Relaxed structures from a DFT study of Te at the Σ5 (210)[001] symmetric tilt grain boundary in fcc Ag

They can include metastable forms and reference structures, such as a clean host or a free molecule. Learned potentials proposed many of the starting structures, and made any amorphous part.

A periodic cell (Ag107Te), relaxed in r2SCAN:
108
Lattice="12.3151 0 0 0 12.3151 0 0 0 12.3151" pbc="T T T"
Ag 0.021 0.001 0.002
Te 8.21 0 0
Ag 6.1 2.109 0
Ag 10.318 2.109 0
Ag 0.017 4.118 -0.001
Ag 4.089 4.118 0
Ag 8.207 4.131 0
Ag 2.052 6.157 0
Ag 10.271 6.154 0.002
Ag 0.015 8.197 0
Ag 4.087 8.197 0.001
Ag 8.213 8.183 0.001
Ag 6.102 10.206 0
Ag 10.32 10.205 0
Ag 2.052 10.258 0.002
Ag 2.054 0.001 2.061
Ag 6.099 0.004 2.113
Ag 10.318 0.001 2.114
Ag 0.012 2.057 2.062
Ag 4.093 2.058 2.064
Ag 8.208 2.11 2.113
Ag 2.053 4.108 2.062
Ag 6.148 4.117 2.064
Ag 10.272 4.114 2.062
Ag 0.005 6.156 2.061
Ag 4.1 6.157 2.061
Ag 8.21 6.157 2.064
Ag 2.052 8.207 2.062
Ag 6.153 8.199 2.065
Ag 10.271 8.197 2.064
Ag 8.213 10.207 2.111
Ag 0.012 10.256 2.065
Ag 4.093 10.258 2.064
Ag 0.016 0.001 4.121
Ag 4.091 -0.001 4.123
Ag 8.208 0.003 4.127
Ag 2.053 2.055 4.111
Ag 6.148 2.059 4.122
Ag 10.272 2.059 4.118
Ag 0.006 4.104 4.113
Ag 4.1 4.108 4.115
Ag 8.211 4.117 4.124
Ag 2.053 6.157 4.111
Ag 6.152 6.158 4.113
Ag 10.269 6.156 4.11
Ag 0.004 8.206 4.111
Ag 4.101 8.21 4.113
Ag 8.211 8.197 4.124
Ag 2.052 10.26 4.112
Ag 6.149 10.257 4.118
Ag 10.27 10.256 4.118
Ag 2.052 0 6.158
Ag 10.269 0.002 6.155
Ag 0.005 2.055 6.158
Ag 4.1 2.054 6.16
Ag 8.21 2.054 6.159
Ag 2.053 4.105 6.159
Ag 6.149 4.109 6.161
Ag 10.269 4.108 6.157
Ag 0.004 6.155 6.157
Ag 4.1 6.16 6.159
Ag 8.21 6.157 6.158
Ag 2.051 8.21 6.157
Ag 6.15 8.207 6.159
Ag 10.27 8.206 6.154
Ag 0.004 10.26 6.156
Ag 4.099 10.26 6.157
Ag 8.21 10.261 6.157
Ag 6.15 12.313 6.16
Ag 0.013 0.001 8.192
Ag 4.088 -0.001 8.195
Ag 2.053 2.055 8.203
Ag 6.15 2.059 8.198
Ag 10.27 2.058 8.197
Ag 0.003 4.105 8.203
Ag 4.1 4.108 8.204
Ag 8.209 4.117 8.191
Ag 2.051 6.158 8.205
Ag 6.15 6.159 8.206
Ag 10.267 6.157 8.202
Ag 0.005 8.207 8.201
Ag 4.098 8.211 8.203
Ag 8.208 8.198 8.191
Ag 2.051 10.26 8.204
Ag 6.147 10.256 8.197
Ag 10.272 10.255 8.193
Ag 8.212 12.312 8.188
Ag 6.101 -0.001 10.202
Ag 8.207 2.108 10.204
Ag 8.212 10.205 10.202
Ag 10.32 12.311 10.203
Ag 0.011 2.057 10.251
Ag 4.093 2.058 10.251
Ag 2.052 4.108 10.253
Ag 6.148 4.118 10.251
Ag 10.267 4.115 10.251
Ag 0.004 6.158 10.254
Ag 4.099 6.159 10.254
Ag 8.209 6.158 10.252
Ag 2.051 8.207 10.254
Ag 6.147 8.201 10.253
Ag 10.272 8.197 10.252
Ag 0.011 10.257 10.251
Ag 4.092 10.257 10.253
Ag 2.05 12.314 10.254
Ag 2.052 2.057 12.314
Ag 6.148 6.161 12.314
Ag 4.083 12.314 12.313

A periodic cell (Ag108Te), relaxed in r2SCAN:
109
Lattice="12.3151 0 0 0 12.3151 0 0 0 12.3151" pbc="T T T"
Ag 12.217 10.262 1.579
Ag 4.212 10.273 1.814
Ag 12.282 2.145 1.945
Ag 6.133 0.044 2.004
Ag 10.23 0.075 1.975
Ag 4.064 2.083 2
Ag 8.162 2.086 2.005
Ag 2.031 4.115 2.021
Ag 6.113 4.117 2.004
Ag 10.21 4.117 1.999
Ag 4.063 6.146 2
Ag 8.163 6.149 2.008
Ag 12.287 6.09 1.96
Ag 6.132 8.187 2.005
Ag 10.235 8.153 1.974
Ag 8.091 10.272 1.954
Ag 1.994 8.292 2.106
Ag 1.989 12.25 2.114
Ag 8.087 0.097 4.097
Ag 4.213 0.234 4.095
Ag 12.211 0.504 4.097
Ag 2.09 2.139 4.097
Ag 6.164 2.149 4.096
Ag 10.116 2.19 4.095
Ag 4.106 4.118 4.096
Ag 8.138 4.122 4.095
Ag 12.282 4.105 4.098
Ag 10.139 6.048 4.097
Ag 2.078 6.096 4.096
Ag 6.164 6.081 4.096
Ag 12.222 7.774 4.096
Ag 4.218 7.988 4.098
Ag 8.089 8.132 4.097
Ag 0.45 10.304 4.1
Ag 2.927 10.264 4.096
Ag 6.026 10.271 4.095
Te 10.014 10.271 4.102
Ag 1.996 8.291 6.085
Ag 1.991 12.251 6.078
Ag 6.133 0.046 6.189
Ag 10.235 0.08 6.221
Ag 4.066 2.084 6.192
Ag 8.161 2.086 6.188
Ag 12.289 2.145 6.246
Ag 2.034 4.115 6.172
Ag 6.114 4.115 6.188
Ag 10.212 4.116 6.194
Ag 4.065 6.146 6.193
Ag 8.168 6.146 6.187
Ag 12.288 6.089 6.232
Ag 6.135 8.186 6.19
Ag 10.235 8.154 6.218
Ag 8.085 10.278 6.238
Ag 4.217 10.274 6.377
Ag 12.219 10.269 6.622
Ag 4.064 0.049 8.226
Ag 8.161 0.047 8.229
Ag 2.038 2.057 8.204
Ag 6.111 2.08 8.225
Ag 10.211 2.092 8.237
Ag 4.067 4.115 8.222
Ag 8.158 4.116 8.225
Ag 12.294 4.117 8.247
Ag 10.21 6.14 8.235
Ag 2.035 6.17 8.2
Ag 6.114 6.152 8.222
Ag 4.065 8.182 8.227
Ag 8.162 8.186 8.225
Ag 12.29 0.098 8.282
Ag 12.288 8.129 8.281
Ag 2.085 10.274 8.275
Ag 6.164 10.273 8.29
Ag 10.123 10.277 8.316
Ag 12.28 10.274 10.248
Ag 2.032 0.027 10.255
Ag 6.112 0.045 10.257
Ag 10.212 0.046 10.255
Ag 4.066 2.078 10.256
Ag 8.155 2.083 10.257
Ag 12.294 2.107 10.255
Ag 2.039 4.113 10.254
Ag 6.109 4.118 10.256
Ag 10.212 4.116 10.255
Ag 8.155 6.148 10.255
Ag 12.295 6.122 10.251
Ag 4.064 6.152 10.254
Ag 2.032 8.203 10.252
Ag 6.112 8.185 10.254
Ag 10.21 8.184 10.25
Ag 4.106 10.273 10.255
Ag 8.139 10.271 10.255
Ag 12.288 0.092 12.228
Ag 12.288 8.132 12.221
Ag 2.078 10.273 12.23
Ag 6.163 10.271 12.221
Ag 10.131 10.27 12.188
Ag 4.064 0.048 12.283
Ag 8.164 0.044 12.284
Ag 2.034 2.057 12.306
Ag 6.112 2.08 12.287
Ag 10.208 2.09 12.271
Ag 4.064 4.115 12.288
Ag 8.156 4.118 12.288
Ag 12.292 4.118 12.259
Ag 10.209 6.142 12.273
Ag 2.034 6.17 12.305
Ag 6.11 6.155 12.287
Ag 4.063 8.182 12.281
Ag 8.161 8.186 12.283

A periodic cell (Ag115Te), relaxed in r2SCAN with the first 14 atoms held:
116
Lattice="8.2101 0 0 0 9.1792 0 0 0 27.2499" pbc="T T T"
Ag 0.471 8.306 0.432
Ag 5.667 8.309 0.444
Ag 3.072 3.769 0.56
Ag 7.18 5.92 0.774
Ag 1.117 1.717 1.297
Ag 5.042 1.726 1.302
Ag 3.082 6.402 1.29
Ag 5.042 6.316 25.948
Ag 3.082 1.812 25.96
Ag 1.117 6.306 25.952
Ag 7.18 1.331 26.476
Ag 3.072 8.359 26.69
Ag 0.471 3.717 26.818
Ag 5.667 3.719 26.806
Ag 1.003 4.589 2.224
Ag 5.154 4.584 2.215
Ag 3.082 9.089 2.198
Ag 7.181 0.134 2.439
Ag 7.188 2.813 3.049
Ag 0.972 7.329 3.058
Ag 5.184 7.324 3.069
Ag 3.074 2.727 3.165
Ag 3.082 5.514 4.013
Ag 7.182 5.529 3.981
Ag 1.074 0.909 4.082
Ag 5.085 0.911 4.086
Ag 1.015 3.671 4.948
Ag 5.146 3.672 4.936
Ag 3.082 8.229 4.954
Ag 7.182 8.236 5.017
Ag 7.188 1.825 5.845
Ag 1.026 6.424 5.833
Ag 3.076 1.831 5.904
Ag 5.133 6.42 5.856
Ag 3.084 4.586 6.753
Ag 7.179 4.588 6.756
Ag 1.033 9.159 6.805
Ag 5.125 9.162 6.816
Ag 5.139 2.742 7.67
Ag 1.017 2.752 7.702
Ag 3.085 7.333 7.717
Ag 7.178 7.329 7.737
Ag 3.071 0.904 8.625
Ag 7.188 0.905 8.607
Ag 1.029 5.505 8.554
Ag 5.128 5.501 8.607
Ag 3.126 3.658 9.499
Ag 7.132 3.663 9.506
Ag 1.029 8.222 9.547
Ag 5.129 8.241 9.573
Ag 1.024 1.791 10.45
Ag 5.132 1.855 10.418
Ag 3.064 6.411 10.461
Ag 7.197 6.406 10.472
Ag 1.026 4.462 11.151
Ag 3.072 0.027 11.344
Ag 7.19 0.025 11.332
Ag 5.127 4.659 11.432
Ag 3.12 2.835 12.278
Ag 7.135 2.846 12.285
Ag 5.121 7.347 12.324
Te 1.028 7.915 12.935
Ag 5.137 0.837 13.018
Ag 2.606 5.428 13.146
Ag 7.678 5.431 13.16
Ag 2.67 0.95 14.206
Ag 7.61 0.939 14.192
Ag 5.139 5.399 14.217
Ag 1.028 3.267 14.363
Ag 5.13 2.754 14.935
Ag 3.194 7.422 15.002
Ag 7.068 7.423 15.003
Ag 5.135 0.093 15.851
Ag 3.039 4.573 15.86
Ag 7.229 4.578 15.87
Ag 1.031 9.09 16.125
Ag 1.028 6.374 16.749
Ag 3.051 1.861 16.802
Ag 7.222 1.862 16.788
Ag 5.136 6.437 16.836
Ag 1.029 3.651 17.661
Ag 5.134 3.665 17.675
Ag 3.128 8.265 17.756
Ag 7.14 8.27 17.754
Ag 3.073 5.498 18.6
Ag 7.194 5.499 18.62
Ag 1.032 0.943 18.713
Ag 5.132 0.938 18.652
Ag 3.085 2.759 19.543
Ag 7.184 2.754 19.527
Ag 1.022 7.35 19.526
Ag 5.142 7.338 19.574
Ag 1.035 4.584 20.432
Ag 5.127 4.584 20.429
Ag 3.088 0.009 20.495
Ag 7.179 0.013 20.495
Ag 3.074 6.43 21.333
Ag 1.028 1.847 21.424
Ag 5.133 1.846 21.409
Ag 7.192 6.425 21.392
Ag 7.185 3.66 22.237
Ag 3.082 3.652 22.297
Ag 1.015 8.268 22.292
Ag 5.145 8.269 22.306
Ag 3.082 0.931 23.237
Ag 1.073 5.504 23.164
Ag 5.086 5.51 23.158
Ag 7.182 0.946 23.269
Ag 3.076 7.32 24.079
Ag 0.97 2.744 24.196
Ag 5.187 2.741 24.19
Ag 7.187 7.407 24.193
Ag 7.181 4.729 24.814
Ag 1.001 0.002 25.023
Ag 5.154 9.175 25.031
Ag 3.083 4.5 25.055

A periodic cell (Ag115Te), relaxed in r2SCAN with the first 14 atoms held:
116
Lattice="8.2101 0 0 0 9.1792 0 0 0 27.2499" pbc="T T T"
Ag 0.471 8.306 0.432
Ag 5.667 8.309 0.444
Ag 3.072 3.769 0.56
Ag 7.18 5.92 0.774
Ag 1.117 1.717 1.297
Ag 5.042 1.726 1.302
Ag 3.082 6.402 1.29
Ag 5.042 6.316 25.948
Ag 3.082 1.812 25.96
Ag 1.117 6.306 25.952
Ag 7.18 1.331 26.476
Ag 3.072 8.359 26.69
Ag 0.471 3.717 26.818
Ag 5.667 3.719 26.806
Ag 1 4.588 2.226
Ag 5.15 4.587 2.216
Ag 3.077 9.091 2.194
Ag 7.178 0.134 2.439
Ag 7.185 2.816 3.048
Ag 0.968 7.332 3.057
Ag 5.18 7.332 3.069
Ag 3.071 2.729 3.167
Ag 3.076 5.518 4.013
Ag 7.176 5.536 3.972
Ag 1.063 0.912 4.084
Ag 5.079 0.917 4.09
Ag 5.136 3.678 4.938
Ag 1.009 3.675 4.957
Ag 3.073 8.241 4.953
Ag 7.176 8.242 5.019
Ag 7.18 1.833 5.848
Ag 1.018 6.431 5.825
Ag 3.057 1.837 5.907
Ag 5.123 6.43 5.851
Ag 7.168 4.598 6.746
Ag 3.075 4.596 6.753
Ag 1.018 9.162 6.819
Ag 5.12 9.166 6.817
Ag 5.124 2.747 7.667
Ag 0.999 2.754 7.722
Ag 3.066 7.341 7.704
Ag 7.167 7.33 7.744
Ag 1.004 5.529 8.535
Ag 3.053 0.9 8.626
Ag 7.183 0.911 8.61
Ag 5.112 5.523 8.61
Ag 3.101 3.648 9.48
Ag 7.115 3.687 9.493
Ag 0.994 8.23 9.604
Ag 5.123 8.248 9.569
Ag 5.128 1.855 10.409
Ag 3 6.464 10.446
Ag 0.981 1.78 10.513
Ag 7.164 6.429 10.539
Ag 1.052 4.483 11.096
Ag 3.049 0.056 11.339
Ag 5.041 4.67 11.364
Ag 7.191 9.162 11.361
Ag 3.131 2.799 12.296
Ag 7.047 2.872 12.263
Ag 4.966 7.379 12.313
Ag 1.119 7.869 12.772
Ag 5.184 0.83 13.047
Ag 2.788 5.436 13.076
Te 8.094 5.328 13.459
Ag 7.802 0.875 13.986
Ag 2.631 0.792 14.069
Ag 5.272 5.419 14.182
Ag 1.15 3.04 14.815
Ag 5.085 2.774 14.924
Ag 3.217 7.403 14.949
Ag 7.097 7.531 14.944
Ag 5.129 0.092 15.837
Ag 3.152 4.656 15.886
Ag 7.181 4.546 16.043
Ag 1.053 9.059 16.058
Ag 3.044 1.847 16.735
Ag 7.251 1.809 16.703
Ag 1.055 6.38 16.776
Ag 5.174 6.458 16.84
Ag 5.135 3.631 17.704
Ag 1.08 3.652 17.695
Ag 3.132 8.252 17.74
Ag 7.169 8.259 17.74
Ag 5.14 0.918 18.616
Ag 3.097 5.5 18.63
Ag 1.043 0.919 18.68
Ag 7.209 5.506 18.68
Ag 3.099 2.733 19.537
Ag 7.202 2.731 19.5
Ag 1.035 7.343 19.543
Ag 5.15 7.335 19.585
Ag 1.051 4.569 20.449
Ag 5.136 4.569 20.443
Ag 7.188 0.002 20.479
Ag 3.098 9.176 20.487
Ag 1.04 1.834 21.405
Ag 5.147 1.827 21.391
Ag 3.083 6.426 21.35
Ag 7.198 6.422 21.418
Ag 7.192 3.646 22.226
Ag 3.092 3.64 22.299
Ag 1.021 8.265 22.297
Ag 5.154 8.264 22.312
Ag 3.087 0.924 23.232
Ag 1.081 5.499 23.172
Ag 5.089 5.506 23.164
Ag 7.191 0.938 23.261
Ag 3.08 7.321 24.085
Ag 0.976 2.737 24.189
Ag 5.193 2.732 24.181
Ag 7.191 7.404 24.207
Ag 7.183 4.72 24.807
Ag 1.003 0.002 25.028
Ag 5.157 9.177 25.034
Ag 3.087 4.498 25.056

A periodic cell (Ag115Te), relaxed in r2SCAN with the first 14 atoms held:
116
Lattice="8.2101 0 0 0 9.1792 0 0 0 27.2499" pbc="T T T"
Ag 0.471 8.306 0.432
Ag 5.667 8.309 0.444
Ag 3.072 3.769 0.56
Ag 7.18 5.92 0.774
Ag 1.117 1.717 1.297
Ag 5.042 1.726 1.302
Ag 3.082 6.402 1.29
Ag 5.042 6.316 25.948
Ag 3.082 1.812 25.96
Ag 1.117 6.306 25.952
Ag 7.18 1.331 26.476
Ag 3.072 8.359 26.69
Ag 0.471 3.717 26.818
Ag 5.667 3.719 26.806
Ag 1.001 4.585 2.227
Ag 5.159 4.579 2.218
Ag 3.086 9.087 2.198
Ag 7.185 0.136 2.436
Ag 7.19 2.81 3.059
Ag 0.974 7.329 3.056
Ag 5.191 7.324 3.066
Ag 3.08 2.723 3.166
Ag 3.087 5.513 4.007
Ag 7.187 5.531 3.983
Ag 1.082 0.906 4.084
Ag 5.092 0.912 4.093
Ag 5.152 3.671 4.941
Ag 1.022 3.669 4.957
Ag 3.087 8.23 4.956
Ag 7.192 8.243 5.014
Ag 1.036 6.426 5.826
Ag 5.139 6.423 5.85
Ag 3.081 1.832 5.909
Ag 7.206 1.82 5.853
Ag 3.096 4.588 6.745
Ag 7.187 4.59 6.756
Ag 1.047 9.152 6.82
Ag 5.129 9.157 6.821
Ag 1.035 2.743 7.724
Ag 5.154 2.737 7.666
Ag 3.095 7.325 7.726
Ag 7.195 7.33 7.72
Ag 1.054 5.52 8.535
Ag 3.074 0.899 8.633
Ag 7.206 0.891 8.611
Ag 5.141 5.515 8.609
Ag 7.155 3.642 9.484
Ag 3.147 3.673 9.485
Ag 1.058 8.217 9.607
Ag 5.134 8.239 9.57
Ag 5.137 1.845 10.408
Ag 7.254 6.452 10.445
Ag 1.061 1.768 10.516
Ag 3.099 6.42 10.534
Ag 0.997 4.469 11.092
Ag 7.213 0.045 11.336
Ag 5.215 4.662 11.368
Ag 3.071 9.15 11.376
Ag 7.123 2.8 12.3
Ag 3.207 2.857 12.251
Ag 5.287 7.371 12.313
Ag 0.94 7.884 12.804
Ag 5.09 0.823 13.047
Ag 7.489 5.439 13.082
Te 2.188 5.337 13.43
Ag 2.488 0.879 14.008
Ag 7.644 0.798 14.069
Ag 5.006 5.417 14.185
Ag 0.912 3.047 14.803
Ag 5.171 2.769 14.925
Ag 7.055 7.405 14.951
Ag 3.17 7.523 14.952
Ag 5.135 0.09 15.837
Ag 7.123 4.656 15.889
Ag 3.077 4.547 16.025
Ag 1.006 9.064 16.063
Ag 3.015 1.815 16.714
Ag 7.224 1.852 16.729
Ag 0.998 6.382 16.773
Ag 5.099 6.458 16.841
Ag 5.13 3.637 17.699
Ag 0.981 3.655 17.693
Ag 3.099 8.257 17.747
Ag 7.134 8.261 17.736
Ag 5.121 0.922 18.615
Ag 7.168 5.502 18.647
Ag 1.018 0.924 18.684
Ag 3.056 5.508 18.657
Ag 3.066 2.738 19.517
Ag 7.166 2.732 19.521
Ag 1.004 7.344 19.542
Ag 5.133 7.34 19.583
Ag 1.02 4.57 20.447
Ag 5.116 4.574 20.441
Ag 3.079 0.003 20.481
Ag 7.171 0.002 20.486
Ag 1.017 1.837 21.409
Ag 5.119 1.832 21.39
Ag 3.063 6.433 21.355
Ag 7.183 6.421 21.41
Ag 7.174 3.65 22.237
Ag 3.075 3.644 22.291
Ag 1.008 8.266 22.298
Ag 5.138 8.268 22.312
Ag 3.071 0.926 23.231
Ag 1.067 5.502 23.171
Ag 5.08 5.506 23.163
Ag 7.177 0.941 23.263
Ag 3.072 7.321 24.086
Ag 0.966 2.739 24.189
Ag 5.18 2.735 24.18
Ag 7.182 7.406 24.198
Ag 7.177 4.727 24.815
Ag 0.997 0.001 25.028
Ag 5.153 9.177 25.034
Ag 3.082 4.498 25.052

A periodic cell (Ag115Te), relaxed in r2SCAN with the first 14 atoms held:
116
Lattice="8.2101 0 0 0 9.1792 0 0 0 27.2499" pbc="T T T"
Ag 0.471 8.306 0.432
Ag 5.667 8.309 0.444
Ag 3.072 3.769 0.56
Ag 7.18 5.92 0.774
Ag 1.117 1.717 1.297
Ag 5.042 1.726 1.302
Ag 3.082 6.402 1.29
Ag 5.042 6.316 25.948
Ag 3.082 1.812 25.96
Ag 1.117 6.306 25.952
Ag 7.18 1.331 26.476
Ag 3.072 8.359 26.69
Ag 0.471 3.717 26.818
Ag 5.667 3.719 26.806
Ag 1.001 4.588 2.226
Ag 5.153 4.584 2.225
Ag 3.079 9.088 2.185
Ag 7.185 0.135 2.435
Ag 7.185 2.816 3.047
Ag 0.966 7.322 3.059
Ag 5.19 7.32 3.066
Ag 3.076 2.729 3.167
Ag 3.079 5.508 4.021
Ag 7.184 5.523 3.99
Ag 1.077 0.912 4.075
Ag 5.082 0.912 4.076
Ag 3.079 8.226 4.93
Ag 1.018 3.667 4.957
Ag 5.141 3.669 4.958
Ag 7.186 8.235 5.007
Ag 7.183 1.832 5.827
Ag 5.134 6.414 5.849
Ag 3.081 1.835 5.908
Ag 1.025 6.413 5.851
Ag 3.079 4.581 6.783
Ag 7.184 4.582 6.773
Ag 1.039 9.164 6.786
Ag 5.118 9.16 6.787
Ag 1.026 2.75 7.713
Ag 5.133 2.747 7.715
Ag 3.077 7.321 7.673
Ag 7.184 7.33 7.725
Ag 3.078 0.91 8.63
Ag 7.183 0.915 8.556
Ag 1.02 5.492 8.605
Ag 5.134 5.491 8.603
Ag 7.185 3.639 9.533
Ag 1.075 8.243 9.516
Ag 5.078 8.242 9.517
Ag 3.077 3.651 9.557
Ag 3.077 6.437 10.421
Ag 1.006 1.823 10.46
Ag 5.149 1.821 10.464
Ag 7.183 6.374 10.459
Ag 7.182 9.048 11.153
Ag 1.023 4.613 11.334
Ag 5.135 4.611 11.33
Ag 3.078 0.066 11.439
Ag 3.069 2.755 12.318
Ag 1.069 7.421 12.283
Ag 5.083 7.429 12.289
Te 7.186 3.322 12.93
Ag 3.083 5.423 13.021
Ag 0.553 0.835 13.146
Ag 5.62 0.84 13.155
Ag 3.085 0.806 14.217
Ag 0.612 5.536 14.205
Ag 5.556 5.529 14.199
Ag 7.187 7.857 14.365
Ag 3.081 7.341 14.944
Ag 1.146 2.831 14.991
Ag 5.015 2.828 14.998
Ag 3.086 4.679 15.843
Ag 0.99 9.161 15.868
Ag 5.176 9.165 15.872
Ag 7.187 4.497 16.125
Ag 7.189 1.779 16.742
Ag 3.082 1.84 16.832
Ag 0.994 6.453 16.801
Ag 5.175 6.455 16.797
Ag 1.08 3.67 17.738
Ag 5.086 3.67 17.744
Ag 7.188 8.248 17.676
Ag 3.084 8.255 17.693
Ag 1.025 0.907 18.621
Ag 5.139 0.907 18.623
Ag 3.083 5.528 18.63
Ag 7.187 5.533 18.711
Ag 7.19 2.751 19.503
Ag 1.026 7.355 19.547
Ag 3.081 2.739 19.569
Ag 5.141 7.353 19.551
Ag 3.082 0.003 20.464
Ag 7.187 0.007 20.464
Ag 1.045 4.59 20.462
Ag 5.119 4.587 20.465
Ag 1.023 1.835 21.385
Ag 5.14 1.834 21.386
Ag 3.082 6.443 21.355
Ag 7.185 6.435 21.433
Ag 7.186 3.654 22.232
Ag 3.08 3.647 22.308
Ag 1.017 8.271 22.293
Ag 5.146 8.273 22.299
Ag 3.079 0.929 23.222
Ag 1.077 5.51 23.174
Ag 5.082 5.512 23.175
Ag 7.185 0.94 23.259
Ag 3.077 7.328 24.09
Ag 0.972 2.739 24.182
Ag 5.188 2.736 24.177
Ag 7.186 7.413 24.216
Ag 7.183 4.726 24.811
Ag 1.003 0.003 25.025
Ag 5.152 0 25.029
Ag 3.08 4.5 25.059

A periodic cell (Ag115Te), relaxed in r2SCAN with the first 14 atoms held:
116
Lattice="8.2101 0 0 0 9.1792 0 0 0 27.2499" pbc="T T T"
Ag 0.471 8.306 0.432
Ag 5.667 8.309 0.444
Ag 3.072 3.769 0.56
Ag 7.18 5.92 0.774
Ag 1.117 1.717 1.297
Ag 5.042 1.726 1.302
Ag 3.082 6.402 1.29
Ag 5.042 6.316 25.948
Ag 3.082 1.812 25.96
Ag 1.117 6.306 25.952
Ag 7.18 1.331 26.476
Ag 3.072 8.359 26.69
Ag 0.471 3.717 26.818
Ag 5.667 3.719 26.806
Ag 0.999 4.593 2.22
Ag 5.156 4.588 2.215
Ag 3.081 9.092 2.2
Ag 7.183 0.135 2.439
Ag 7.185 2.818 3.045
Ag 0.973 7.333 3.061
Ag 5.186 7.328 3.067
Ag 3.078 2.732 3.163
Ag 3.081 5.522 4.014
Ag 7.184 5.537 3.983
Ag 1.075 0.915 4.082
Ag 5.088 0.917 4.088
Ag 1.017 3.68 4.947
Ag 5.147 3.684 4.938
Ag 3.082 8.237 4.958
Ag 7.186 8.243 5.019
Ag 7.196 1.836 5.842
Ag 1.03 6.431 5.84
Ag 3.073 1.843 5.898
Ag 5.132 6.431 5.858
Ag 3.085 4.597 6.758
Ag 7.182 4.603 6.758
Ag 1.034 9.164 6.809
Ag 5.126 9.169 6.809
Ag 1.02 2.76 7.701
Ag 5.141 2.756 7.659
Ag 3.08 7.333 7.733
Ag 7.186 7.331 7.746
Ag 3.07 0.916 8.62
Ag 7.192 0.917 8.603
Ag 1.03 5.525 8.564
Ag 5.131 5.517 8.628
Ag 3.111 3.68 9.493
Ag 7.153 3.683 9.492
Ag 5.133 8.276 9.512
Ag 1.027 8.236 9.582
Ag 5.136 1.886 10.392
Ag 1.022 1.815 10.46
Ag 2.994 6.428 10.542
Ag 7.273 6.431 10.545
Ag 1.025 4.493 11.159
Ag 2.991 0.07 11.359
Ag 7.271 0.066 11.351
Ag 5.133 4.589 11.388
Ag 3.094 2.849 12.3
Ag 7.167 2.846 12.299
Te 5.13 7.407 12.338
Ag 1.025 7.815 12.861
Ag 5.132 0.965 13.03
Ag 2.445 5.364 13.292
Ag 7.797 5.367 13.284
Ag 2.555 0.834 14.082
Ag 7.703 0.831 14.081
Ag 5.121 5.376 14.205
Ag 1.02 3.162 14.58
Ag 5.119 2.776 14.987
Ag 3.082 7.398 15.025
Ag 7.168 7.399 15.024
Ag 5.126 0.063 15.819
Ag 3.068 4.582 15.925
Ag 7.183 4.585 15.927
Ag 1.024 9.052 16.098
Ag 3.023 1.825 16.727
Ag 7.231 1.826 16.721
Ag 1.018 6.351 16.775
Ag 5.128 6.445 16.836
Ag 1.022 3.621 17.66
Ag 5.126 3.643 17.708
Ag 3.123 8.254 17.766
Ag 7.132 8.258 17.76
Ag 5.126 0.926 18.617
Ag 3.064 5.488 18.634
Ag 1.024 0.914 18.695
Ag 7.188 5.492 18.652
Ag 3.073 2.731 19.524
Ag 7.183 2.731 19.505
Ag 1.015 7.339 19.538
Ag 5.136 7.331 19.586
Ag 1.03 4.562 20.438
Ag 5.12 4.57 20.439
Ag 3.087 0 20.496
Ag 7.17 0.006 20.493
Ag 3.066 6.425 21.349
Ag 1.024 1.834 21.412
Ag 5.128 1.833 21.396
Ag 7.19 6.417 21.408
Ag 7.179 3.646 22.227
Ag 3.079 3.638 22.292
Ag 1.012 8.264 22.294
Ag 5.141 8.261 22.316
Ag 3.077 0.924 23.237
Ag 1.071 5.494 23.166
Ag 5.082 5.501 23.162
Ag 7.182 0.94 23.266
Ag 3.07 7.318 24.085
Ag 0.968 2.738 24.191
Ag 5.186 2.736 24.184
Ag 7.188 7.404 24.201
Ag 7.179 4.721 24.81
Ag 0.998 0 25.027
Ag 5.156 9.178 25.035
Ag 3.081 4.495 25.052
